Computed properties of CdGa4Bi4Se (R3m)

CdGa4Bi4Se was derived from CdGa4Bi4S (R3m; itself a constructed crystal) by replacing S by Se.

Method
We optimised the atoms and lattice with plane-wave r2SCAN, keeping the symmetry. For comparison we relaxed it with PBEsol, the machine-learned potential MACE-MPA-0 and the hybrid HISS.

Computing times, on virtual CPUs of a shared AMD EPYC server
Method | k-points | One run
r2SCAN | 8×8×8 | 3.4 min on 2 CPUs
PBEsol | 8×8×8 | 4 min on 1 CPU
r2SCAN (second run) | 8×8×8 | 1.8 min on 2 CPUs
HSE06 | 8×8×8 | 3.4 min on 16 CPUs
HISS | 8×8×8 | 2.4 min on 16 CPUs
MACE-MPA-0 | n/a | under 1 s on 1 CPU
One run is the wall time to compute the 10-atom cell from scratch, at fixed geometry with those k-points, plus any analysis of its bands, orbitals and charges, which differs between methods.

HISS is a doubly range-separated hybrid on PBE, with exact exchange only at middle range.

Structure
The crystal is trigonal (R3m). Its primitive cell in fractional coordinates:
a, b, c = 4.468, 4.468, 18.377 Å; α, β, γ = 96.98°, 96.98°, 60°
Se 0.6516 0.6516 0.9548
Ga 0.8055 0.8055 0.4164
Ga 0.6065 0.6065 0.8196
Ga 0.4047 0.4047 0.2142
Ga 0.2062 0.2062 0.6186
Cd 0.0019 0.0019 0.0058
Bi 0.8559 0.8559 0.5678
Bi 0.4552 0.4552 0.3656
Bi 0.2566 0.2566 0.7699
Bi 0.0545 0.0545 0.1636

Stability
At 0 K, r2SCAN finds no imaginary vibration at the zone centre.

Properties
Formation energy (eV/atom): r2SCAN gives −0.159, PBEsol gives −0.060, MACE-MPA-0 gives −0.110
Volume per atom (Å³): r2SCAN gives 31.45, PBEsol gives 31.03, MACE-MPA-0 gives 32.08, HISS gives 30.76
Bulk modulus (GPa): MACE-MPA-0 gives 42
Highest TO phonon at Γ (cm⁻¹): r2SCAN gives 225, PBEsol gives 221, MACE-MPA-0 gives 187

It has no band gap in r2SCAN. It has none in HSE06 or HISS either.